Relaxed crystal structures

Li4CuGa3 (P-4m2), relaxed in r2SCAN:
{"group": "P-4m2", "cell": {"a": 4.262, "c": 6.118}, "sites": [["Li", "1a", 0, 0, 0], ["Li", "1c", 0.5, 0.5, 0.5], ["Li", "2g", 0, 0.5, 0.2398], ["Cu", "1b", 0.5, 0.5, 0], ["Ga", "1d", 0, 0, 0.5], ["Ga", "2g", 0, 0.5, 0.763]]}

Li4CuGa3 (R3m), relaxed in r2SCAN:
{"group": "R3m", "cell": {"a": 4.278, "c": 21.102}, "sites": [["Cu", "3a", 0, 0, 0], ["Ga", "3a", 0, 0, 0.1213], ["Li", "3a", 0, 0, 0.2499], ["Li", "3a", 0, 0, 0.3719], ["Ga", "3a", 0, 0, 0.5007], ["Ga", "3a", 0, 0, 0.6286], ["Li", "3a", 0, 0, 0.7505], ["Li", "3a", 0, 0, 0.8791]]}

Dy5Mg2 (I4/mmm), relaxed in r2SCAN:
{"group": "I4/mmm", "cell": {"a": 3.491, "c": 33.604}, "sites": [["Dy", "2a", 0, 0, 0], ["Dy", "4e", 0, 0, 0.1523], ["Dy", "4e", 0, 0, 0.4233], ["Mg", "4e", 0, 0, 0.2781]]}

Dy5Mg2 (I4/mmm), relaxed in PBEsol:
{"group": "I4/mmm", "cell": {"a": 3.427, "c": 33.115}, "sites": [["Dy", "2a", 0, 0, 0], ["Dy", "4e", 0, 0, 0.1498], ["Dy", "4e", 0, 0, 0.4247], ["Mg", "4e", 0, 0, 0.2798]]}

LaMg4Pd (Cmcm), relaxed in r2SCAN:
{"group": "Cmcm", "cell": {"a": 4.231, "b": 17.333, "c": 7.848}, "sites": [["La", "4c", 0, 0.1246, 0.25], ["Pd", "4c", 0, 0.7602, 0.25], ["Mg", "8f", 0, 0.3108, 0.06], ["Mg", "4c", 0, 0.9173, 0.25], ["Mg", "4b", 0, 0.5, 0]]}

Dy5Mg2 (I4/mmm), relaxed in PBEsol:
{"group": "I4/mmm", "cell": {"a": 3.568, "c": 30.444}, "sites": [["Dy", "2a", 0, 0, 0], ["Mg", "4e", 0, 0, 0.4337], ["Dy", "4e", 0, 0, 0.1335], ["Dy", "4e", 0, 0, 0.289]]}
